Relaxed structures: Fm-3m Au(111) on P3121 GaAsO4(01-12)

10 cells of Au(111) on 1 of GaAsO4(01-12), with [1-21] along [2-1-10]; the film is strained by −1.9% and −2.2% in the plane and +2.8% along its normal. The learned potential PET-MAD placed the film on the substrate, for up to three pairs of terminations. DFT then relaxed up to 6 Å on each side of the interface, with the rest of the substrate held and the rest of the film rigid, and the same atoms of each slab alone.

The interface (18 As, 50 Au, 18 Ga and 72 O atoms), relaxed in r2SCAN+rVV10:
158
Lattice="4.9258 0 0 0 14.2574 0 0 0 44.8" pbc="T T F"
O 3.5 9.54 6.636
O 4.348 3.028 6.84
O 1.82 7.431 7.337
O 4.255 0.207 7.381
O 1.969 4.442 7.817
As 2.764 8.754 7.829
As 3.611 4.113 7.953
O 4.353 5.613 7.975
O 2.089 12.904 7.953
Ga 4.755 1.777 8.187
Ga 1.178 6.071 8.303
O 4.473 11.758 8.271
As 3.688 13.233 8.361
Ga 1.285 11.439 8.662
O 1.647 9.729 8.772
O 3.76 8.214 9.136
O 3.791 2.99 9.257
O 1.172 1.303 9.365
O 3.817 13.797 9.954
O 1.324 6.549 10.084
O 1.691 11.88 10.676
O 4.203 4.917 10.828
Ga 3.58 8.741 10.848
As 1.05 1.697 11.025
O 4.439 10.4 11.189
O 1.795 3.166 11.323
As 0.291 6.144 11.345
Ga 2.761 13.332 11.353
O 1.924 9.167 11.533
O 4.407 1.822 11.611
Ga 3.562 3.468 11.72
As 1.092 10.605 11.709
O 1.708 0.421 11.927
O 4.231 7.393 11.913
O 1.287 5.69 12.617
O 3.792 12.87 12.771
O 1.329 11.101 13.313
O 3.75 4.023 13.467
O 1.768 2.32 14.17
O 4.171 9.292 14.157
Ga 1.099 6.245 14.364
As 3.555 13.366 14.375
O 4.292 0.614 14.627
O 1.931 7.856 14.698
As 2.742 3.58 14.751
Ga 0.264 10.709 14.751
O 1.931 13.562 14.803
O 4.292 6.546 14.875
Ga 1.099 0.915 15.137
As 3.555 8.052 15.127
O 1.768 4.84 15.331
O 4.171 12.126 15.345
O 3.75 3.137 16.034
O 1.329 10.317 16.189
O 3.792 8.548 16.73
O 1.287 1.47 16.885
O 1.708 6.739 17.575
O 4.231 14.025 17.588
Ga 3.562 3.692 17.782
As 1.092 10.813 17.793
O 1.829 12.319 18.044
O 4.394 5.303 18.116
As 0.279 1.027 18.169
Ga 2.727 8.156 18.169
O 4.394 11.009 18.221
O 1.829 3.994 18.293
As 1.092 5.499 18.544
Ga 3.562 12.62 18.555
O 4.231 2.288 18.749
O 1.708 9.573 18.763
O 1.287 0.585 19.452
O 3.792 7.764 19.607
O 1.329 5.995 20.148
O 3.75 13.175 20.303
O 4.171 4.187 20.992
O 1.768 11.472 21.006
Ga 1.06 1.167 21.205
As 3.535 8.265 21.2
O 1.908 2.81 21.299
O 4.272 9.758 21.461
O 4.212 1.443 21.599
Ga 0.242 5.622 21.57
O 1.918 8.466 21.623
As 2.732 12.731 21.561
As 3.484 2.936 21.871
Ga 1.077 10.071 21.956
O 1.718 13.96 22.09
O 4.151 7.029 22.16
O 3.751 12.343 22.849
O 1.2 5.223 23.086
O 3.562 3.321 23.538
O 1.226 1.668 23.588
O 1.171 10.669 23.675
Ga 2.112 3.007 24.615
O 4.188 8.931 24.619
Ga 3.582 12.83 24.601
As 0.995 5.818 24.667
As 1.081 0.546 24.88
O 1.833 13.299 24.949
O 1.828 7.236 24.976
O 4.374 0.198 25.079
O 4.323 6.03 25.124
As 0.321 10.18 25.053
O 1.587 4.474 25.551
O 4.275 11.489 25.614
Ga 3.492 7.623 25.743
O 1.8 1.659 25.975
O 1.473 9.817 26.193
Au 3.689 8.293 28.141
Au 3.71 2.685 28.343
Au 1.233 4.091 28.324
Au 3.693 5.483 28.259
Au 1.233 6.905 28.288
Au 3.669 11.279 28.329
Au 1.222 12.704 28.318
Au 3.688 14.104 28.319
Au 1.223 1.255 28.391
Au 1.202 9.823 28.383
Au 4.508 6.959 30.75
Au 2.045 8.373 30.727
Au 4.484 9.767 30.687
Au 4.502 1.25 30.779
Au 2.042 2.687 30.78
Au 4.503 4.124 30.762
Au 2.041 5.541 30.762
Au 2.026 11.208 30.755
Au 4.497 12.634 30.775
Au 2.04 14.073 30.782
Au 2.862 1.247 33.17
Au 0.399 2.673 33.17
Au 2.862 4.098 33.17
Au 0.399 5.524 33.17
Au 2.862 6.95 33.17
Au 0.399 8.376 33.17
Au 2.862 9.801 33.17
Au 0.399 11.227 33.17
Au 2.862 12.653 33.17
Au 0.399 14.079 33.17
Au 1.218 1.241 35.615
Au 3.681 2.667 35.615
Au 1.218 4.093 35.615
Au 3.681 5.518 35.615
Au 1.218 6.944 35.615
Au 3.681 8.37 35.615
Au 1.218 9.796 35.615
Au 3.681 11.221 35.615
Au 1.218 12.647 35.615
Au 3.681 14.073 35.615
Au 4.5 1.242 38.122
Au 2.037 2.668 38.122
Au 4.5 4.093 38.122
Au 2.037 5.519 38.122
Au 4.5 6.945 38.122
Au 2.037 8.371 38.122
Au 4.5 9.796 38.122
Au 2.037 11.222 38.122
Au 4.5 12.648 38.122
Au 2.037 14.074 38.122

The slab of P3121 GaAsO4(01-12) alone (18 As, 18 Ga and 72 O atoms), relaxed in r2SCAN+rVV10:
108
Lattice="4.9258 0 0 0 14.2574 0 0 0 33.6" pbc="T T F"
O 3.5 9.54 6.976
O 4.348 3.028 7.18
O 4.255 0.207 7.721
O 1.82 7.431 7.677
O 1.969 4.442 8.157
As 2.764 8.754 8.169
As 3.611 4.113 8.293
O 4.353 5.613 8.316
O 2.089 12.904 8.293
Ga 4.755 1.777 8.527
Ga 1.178 6.071 8.643
O 4.473 11.758 8.611
As 3.688 13.233 8.7
Ga 1.285 11.439 9.002
O 1.647 9.729 9.112
O 3.76 8.214 9.476
O 3.791 2.99 9.597
O 1.172 1.303 9.705
O 3.817 13.797 10.294
O 1.324 6.549 10.424
O 1.691 11.88 11.016
O 4.203 4.917 11.168
Ga 3.58 8.741 11.188
As 1.05 1.697 11.365
O 4.439 10.4 11.529
O 1.795 3.166 11.663
As 0.291 6.144 11.685
Ga 2.761 13.332 11.693
O 1.924 9.167 11.873
O 4.407 1.822 11.951
As 1.092 10.605 12.049
Ga 3.562 3.468 12.059
O 1.708 0.421 12.267
O 4.231 7.393 12.253
O 1.287 5.69 12.957
O 3.792 12.87 13.111
O 1.329 11.101 13.653
O 3.75 4.023 13.807
O 1.768 2.32 14.51
O 4.171 9.292 14.497
Ga 1.099 6.245 14.704
As 3.555 13.366 14.715
O 4.292 0.614 14.967
O 1.931 7.856 15.038
As 2.742 3.58 15.091
Ga 0.264 10.709 15.091
O 1.931 13.562 15.143
O 4.292 6.546 15.215
Ga 1.099 0.915 15.477
As 3.555 8.052 15.467
O 1.768 4.84 15.671
O 4.171 12.126 15.685
O 3.75 3.137 16.374
O 1.329 10.317 16.529
O 3.792 8.548 17.07
O 1.287 1.47 17.225
O 1.708 6.739 17.915
O 4.231 14.025 17.928
Ga 3.562 3.692 18.122
As 1.092 10.813 18.133
O 1.829 12.319 18.384
As 0.279 1.027 18.509
O 4.394 5.303 18.456
Ga 2.727 8.156 18.509
O 1.829 3.994 18.633
O 4.394 11.009 18.561
As 1.092 5.499 18.884
Ga 3.562 12.62 18.895
O 4.231 2.288 19.089
O 1.708 9.573 19.102
O 1.287 0.585 19.792
O 3.792 7.764 19.947
O 1.329 5.995 20.488
O 3.75 13.175 20.643
O 4.171 4.187 21.332
O 1.768 11.472 21.346
As 3.58 8.387 21.495
Ga 1.084 1.156 21.562
O 1.939 2.794 21.623
O 4.423 9.815 21.623
O 4.239 1.445 21.948
Ga 0.252 5.583 21.889
As 2.747 12.729 21.91
O 2.007 8.555 22.043
As 3.498 2.924 22.232
Ga 1.107 10.17 22.446
O 1.726 13.949 22.43
O 4.183 7.099 22.538
O 3.773 12.334 23.182
O 1.318 5.095 23.274
O 3.61 3.337 23.886
O 1.313 1.651 23.97
O 1.289 10.704 24.153
O 4.07 9.221 24.398
Ga 3.733 7.498 24.526
As 1.205 5.697 24.857
O 1.99 7.176 24.889
Ga 3.606 12.831 24.958
Ga 2.251 2.885 25.06
As 1.115 0.538 25.282
O 4.532 6.039 25.25
O 1.855 13.294 25.277
O 4.397 0.212 25.395
As 0.244 10.142 25.421
O 1.763 4.472 25.848
O 4.251 11.477 25.941
O 1.832 1.626 26.398
O 0.915 9.267 26.59

The strained slab of Fm-3m Au(111) alone (50 Au atoms), relaxed in r2SCAN+rVV10:
50
Lattice="4.9258 0 0 0 14.2574 0 0 0 23.04" pbc="T T F"
Au 1.214 1.243 6.644
Au 3.677 2.668 6.645
Au 1.214 4.094 6.645
Au 3.677 5.52 6.645
Au 1.214 6.946 6.645
Au 3.677 8.371 6.645
Au 1.214 9.797 6.645
Au 3.677 11.223 6.645
Au 1.214 12.649 6.645
Au 3.677 14.075 6.644
Au 4.493 1.248 9.113
Au 2.03 2.674 9.113
Au 4.493 4.1 9.113
Au 2.029 5.525 9.113
Au 4.492 6.951 9.113
Au 2.029 8.377 9.113
Au 4.492 9.803 9.113
Au 2.03 11.229 9.113
Au 4.493 12.654 9.113
Au 2.03 14.08 9.113
Au 2.847 1.255 11.524
Au 0.384 2.681 11.524
Au 2.847 4.106 11.524
Au 0.384 5.532 11.524
Au 2.847 6.958 11.524
Au 0.384 8.384 11.524
Au 2.847 9.809 11.524
Au 0.384 11.235 11.524
Au 2.847 12.661 11.524
Au 0.384 14.087 11.524
Au 1.203 1.249 13.969
Au 3.666 2.675 13.969
Au 1.203 4.101 13.969
Au 3.666 5.527 13.969
Au 1.203 6.952 13.969
Au 3.666 8.378 13.969
Au 1.203 9.804 13.969
Au 3.666 11.229 13.969
Au 1.203 12.655 13.969
Au 3.666 14.081 13.969
Au 4.485 1.25 16.476
Au 2.022 2.676 16.476
Au 4.485 4.101 16.476
Au 2.022 5.527 16.476
Au 4.485 6.953 16.476
Au 2.022 8.379 16.476
Au 4.485 9.804 16.476
Au 2.022 11.23 16.476
Au 4.485 12.656 16.476
Au 2.022 14.082 16.476
